Relaxed structures: Fm-3m Al(100) on P-43m Cu3TaTe4(100)

18 cells of Al(100) on 4 of Cu3TaTe4(100), with [010] along [001]; the film is strained by −1.0% and −1.0% in the plane and +1.2% along its normal. The learned potential PET-MAD placed the film on the substrate, for up to three pairs of terminations. DFT then relaxed up to 6 Å on each side of the interface, with the rest of the substrate held and the rest of the film rigid, and the same atoms of each slab alone.

The interface (Al108Cu48Ta16Te64), relaxed in r2SCAN+rVV10:
236
Lattice="0 11.8146 0 -11.8146 0 0 0 0 48" pbc="T T F"
Cu -2.958 2.953 6.552
Cu -2.958 8.86 6.552
Te -10.353 1.448 7.574
Te -4.544 1.39 7.624
Te -7.371 4.462 7.58
Te -1.373 4.515 7.624
Te -4.544 7.298 7.624
Te -10.353 7.355 7.574
Te -7.371 10.37 7.58
Te -1.373 10.423 7.624
Cu -2.961 -0.001 9.143
Cu -11.797 2.9 9.141
Ta -8.864 2.954 9.116
Cu -5.928 3.001 9.143
Cu -8.869 5.906 9.131
Cu -2.961 5.907 9.143
Cu -11.797 8.807 9.141
Ta -8.864 8.861 9.116
Cu -5.928 8.909 9.143
Cu -8.869 11.813 9.131
Ta -2.958 2.953 9.182
Ta -2.958 8.86 9.182
Te -7.33 1.423 10.669
Te -1.429 1.41 10.682
Te -10.402 4.48 10.673
Te -4.487 4.492 10.686
Te -7.33 7.33 10.669
Te -1.429 7.317 10.682
Te -10.402 10.387 10.673
Te -4.487 10.399 10.686
Cu -8.861 2.954 12.092
Cu -2.954 2.954 12.092
Cu -8.861 8.861 12.092
Cu -2.954 8.861 12.092
Te -10.391 1.424 13.516
Te -4.484 1.424 13.516
Te -7.331 4.484 13.516
Te -1.424 4.484 13.516
Te -10.391 7.331 13.516
Te -4.484 7.331 13.516
Te -7.331 10.391 13.516
Te -1.424 10.391 13.516
Cu -8.861 0 15.046
Cu -2.954 0 15.046
Ta -8.861 2.954 15.046
Cu -5.907 2.954 15.046
Ta -2.954 2.954 15.046
Cu 0 2.954 15.046
Cu -8.861 5.907 15.046
Cu -2.954 5.907 15.046
Ta -8.861 8.861 15.046
Cu -5.907 8.861 15.046
Ta -2.954 8.861 15.046
Cu 0 8.861 15.046
Te -7.331 1.424 16.575
Te -1.424 1.424 16.575
Te -10.391 4.484 16.575
Te -4.484 4.484 16.575
Te -7.331 7.331 16.575
Te -1.424 7.331 16.575
Te -10.391 10.391 16.575
Te -4.484 10.391 16.575
Cu -8.861 2.954 17.999
Cu -2.954 2.954 17.999
Cu -8.861 8.861 17.999
Cu -2.954 8.861 17.999
Te -10.391 1.424 19.423
Te -4.484 1.424 19.423
Te -7.331 4.484 19.423
Te -1.424 4.484 19.423
Te -10.391 7.331 19.423
Te -4.484 7.331 19.423
Te -7.331 10.391 19.423
Te -1.424 10.391 19.423
Cu -8.861 0 20.953
Cu -2.954 0 20.953
Ta -8.861 2.954 20.953
Cu -5.907 2.954 20.953
Ta -2.954 2.954 20.953
Cu 0 2.954 20.953
Cu -8.861 5.907 20.953
Cu -2.954 5.907 20.953
Ta -8.861 8.861 20.953
Cu -5.907 8.861 20.953
Ta -2.954 8.861 20.953
Cu 0 8.861 20.953
Te -7.331 1.424 22.483
Te -1.424 1.424 22.483
Te -10.391 4.484 22.483
Te -4.484 4.484 22.483
Te -7.331 7.331 22.483
Te -1.424 7.331 22.483
Te -10.391 10.391 22.483
Te -4.484 10.391 22.483
Cu -8.861 2.954 23.907
Cu -2.954 2.954 23.907
Cu -8.861 8.861 23.907
Cu -2.954 8.861 23.907
Te -7.275 4.452 25.242
Te -10.442 7.349 25.242
Te -10.377 1.377 25.289
Te -4.495 1.406 25.307
Te -1.423 4.507 25.268
Te -4.484 7.301 25.264
Te -7.346 10.428 25.296
Te -1.407 10.398 25.308
Cu -8.858 5.9 26.639
Cu -0.021 2.917 26.737
Cu -5.881 8.891 26.738
Ta -2.924 2.936 26.798
Ta -8.887 2.997 26.768
Cu -5.887 2.962 26.839
Cu -2.957 5.902 26.818
Ta -8.831 8.8 26.774
Cu -0.016 8.838 26.838
Ta -2.98 8.867 26.797
Cu -2.952 11.808 26.83
Cu -8.868 11.805 26.878
Te -10.487 4.599 28.163
Te -7.221 7.194 28.156
Te -1.39 1.427 28.335
Te -4.507 10.371 28.344
Te -7.416 1.545 28.4
Te -4.39 4.423 28.392
Te -1.519 7.376 28.388
Te -10.305 10.243 28.409
Cu -8.797 3.541 29.791
Cu -8.965 8.139 29.789
Al -1.048 1.921 31.306
Al -3.017 3.888 31.331
Al -8.876 5.823 31.286
Al -2.936 7.753 31.331
Al -4.904 9.72 31.313
Al -4.929 1.867 31.401
Al -10.824 3.777 31.388
Al -6.895 3.866 31.397
Al -0.977 5.744 31.407
Al -4.974 5.896 31.408
Al -10.864 7.778 31.389
Al -6.94 7.864 31.385
Al -1.017 9.773 31.401
Al -2.971 11.727 31.408
Al -8.886 1.772 31.488
Al -8.882 9.873 31.501
Al -6.858 11.696 31.462
Al -10.911 11.762 31.463
Al -6.903 1.88 33.446
Al -2.973 1.896 33.417
Al -1.015 3.845 33.44
Al -4.935 3.87 33.419
Al -10.83 5.804 33.398
Al -6.933 5.835 33.405
Al -2.976 5.818 33.419
Al -4.936 7.793 33.443
Al -1.014 7.768 33.417
Al -2.977 9.742 33.415
Al -10.864 9.759 33.449
Al -4.932 11.716 33.447
Al -10.865 1.879 33.472
Al -8.875 3.846 33.467
Al -8.89 7.793 33.468
Al -6.9 9.76 33.474
Al -8.883 11.728 33.527
Al -1.018 11.737 33.452
Al -8.882 1.887 35.487
Al -4.936 1.876 35.475
Al -1.013 1.879 35.475
Al -10.859 3.858 35.477
Al -6.905 3.859 35.479
Al -2.979 3.852 35.462
Al -8.883 5.817 35.474
Al -4.945 5.818 35.472
Al -1.005 5.817 35.472
Al -10.861 7.777 35.479
Al -6.906 7.779 35.478
Al -2.972 7.784 35.462
Al -8.884 9.751 35.486
Al -4.937 9.757 35.475
Al -1.016 9.759 35.475
Al -10.864 11.72 35.494
Al -6.901 11.731 35.494
Al -2.976 11.725 35.476
Al -10.852 1.879 37.465
Al -6.914 1.879 37.465
Al -2.975 1.879 37.465
Al -8.883 3.848 37.465
Al -4.945 3.848 37.465
Al -1.006 3.848 37.465
Al -10.852 5.818 37.465
Al -6.914 5.818 37.465
Al -2.975 5.818 37.465
Al -8.883 7.787 37.465
Al -4.945 7.787 37.465
Al -1.006 7.787 37.465
Al -10.852 9.756 37.465
Al -6.914 9.756 37.465
Al -2.975 9.756 37.465
Al -8.883 11.725 37.465
Al -4.945 11.725 37.465
Al -1.006 11.725 37.465
Al -8.883 1.879 39.495
Al -4.945 1.879 39.495
Al -1.007 1.879 39.495
Al -10.852 3.848 39.495
Al -6.914 3.848 39.495
Al -2.976 3.848 39.495
Al -8.883 5.817 39.495
Al -4.945 5.817 39.495
Al -1.007 5.817 39.495
Al -10.852 7.786 39.495
Al -6.914 7.786 39.495
Al -2.976 7.786 39.495
Al -8.883 9.755 39.495
Al -4.945 9.755 39.495
Al -1.007 9.755 39.495
Al -10.852 11.724 39.495
Al -6.914 11.724 39.495
Al -2.976 11.724 39.495
Al -10.851 1.877 41.539
Al -6.913 1.877 41.539
Al -2.974 1.877 41.539
Al -8.882 3.847 41.539
Al -4.943 3.847 41.539
Al -1.005 3.847 41.539
Al -10.851 5.816 41.539
Al -6.913 5.816 41.539
Al -2.974 5.816 41.539
Al -8.882 7.785 41.539
Al -4.943 7.785 41.539
Al -1.005 7.785 41.539
Al -10.851 9.754 41.539
Al -6.913 9.754 41.539
Al -2.974 9.754 41.539
Al -8.882 11.723 41.539
Al -4.943 11.723 41.539
Al -1.005 11.723 41.539

The strained slab of Fm-3m Al(100) alone (Al108), relaxed in r2SCAN+rVV10:
108
Lattice="0 11.8146 0 -11.8146 0 0 0 0 24" pbc="T T F"
Al -8.883 1.871 6.949
Al -4.945 1.871 6.949
Al -1.007 1.871 6.949
Al -10.852 3.841 6.949
Al -6.914 3.841 6.949
Al -2.976 3.841 6.949
Al -8.883 5.81 6.949
Al -4.945 5.81 6.949
Al -1.007 5.81 6.949
Al -10.852 7.779 6.949
Al -6.914 7.779 6.949
Al -2.976 7.779 6.949
Al -8.883 9.748 6.949
Al -4.945 9.748 6.949
Al -1.007 9.748 6.949
Al -10.852 11.717 6.949
Al -6.914 11.717 6.949
Al -2.976 11.717 6.949
Al -10.852 1.871 8.999
Al -6.914 1.871 8.999
Al -2.976 1.871 8.999
Al -8.883 3.841 8.999
Al -4.945 3.841 8.999
Al -1.007 3.841 8.999
Al -10.852 5.81 8.999
Al -6.914 5.81 8.999
Al -2.976 5.81 8.999
Al -8.883 7.779 8.999
Al -4.945 7.779 8.999
Al -1.007 7.779 8.999
Al -10.852 9.748 8.999
Al -6.914 9.748 8.999
Al -2.976 9.748 8.999
Al -8.883 11.717 8.999
Al -4.945 11.717 8.999
Al -1.007 11.717 8.999
Al -8.883 1.871 11.034
Al -4.945 1.871 11.034
Al -1.007 1.871 11.034
Al -10.852 3.841 11.034
Al -6.914 3.841 11.034
Al -2.976 3.841 11.034
Al -8.883 5.81 11.034
Al -4.945 5.81 11.034
Al -1.007 5.81 11.034
Al -10.852 7.779 11.034
Al -6.914 7.779 11.034
Al -2.976 7.779 11.034
Al -8.883 9.748 11.034
Al -4.945 9.748 11.034
Al -1.007 9.748 11.034
Al -10.852 11.717 11.034
Al -6.914 11.717 11.034
Al -2.976 11.717 11.034
Al -10.853 1.872 13.015
Al -6.914 1.872 13.015
Al -2.976 1.872 13.015
Al -8.884 3.841 13.015
Al -4.945 3.841 13.015
Al -1.007 3.841 13.015
Al -10.853 5.81 13.015
Al -6.914 5.81 13.015
Al -2.976 5.81 13.015
Al -8.884 7.779 13.015
Al -4.945 7.779 13.015
Al -1.007 7.779 13.015
Al -10.853 9.748 13.015
Al -6.914 9.748 13.015
Al -2.976 9.748 13.015
Al -8.884 11.717 13.015
Al -4.945 11.717 13.015
Al -1.007 11.717 13.015
Al -8.884 1.871 15.046
Al -4.946 1.871 15.046
Al -1.008 1.871 15.046
Al -10.853 3.84 15.046
Al -6.915 3.84 15.046
Al -2.977 3.84 15.046
Al -8.884 5.809 15.046
Al -4.946 5.809 15.046
Al -1.008 5.809 15.046
Al -10.853 7.778 15.046
Al -6.915 7.778 15.046
Al -2.977 7.778 15.046
Al -8.884 9.747 15.046
Al -4.946 9.747 15.046
Al -1.008 9.747 15.046
Al -10.853 11.716 15.046
Al -6.915 11.716 15.046
Al -2.977 11.716 15.046
Al -10.852 1.87 17.09
Al -6.913 1.87 17.09
Al -2.975 1.87 17.09
Al -8.882 3.839 17.09
Al -4.944 3.839 17.09
Al -1.006 3.839 17.09
Al -10.852 5.808 17.09
Al -6.913 5.808 17.09
Al -2.975 5.808 17.09
Al -8.882 7.777 17.09
Al -4.944 7.777 17.09
Al -1.006 7.777 17.09
Al -10.852 9.746 17.09
Al -6.913 9.746 17.09
Al -2.975 9.746 17.09
Al -8.882 11.715 17.09
Al -4.944 11.715 17.09
Al -1.006 11.715 17.09
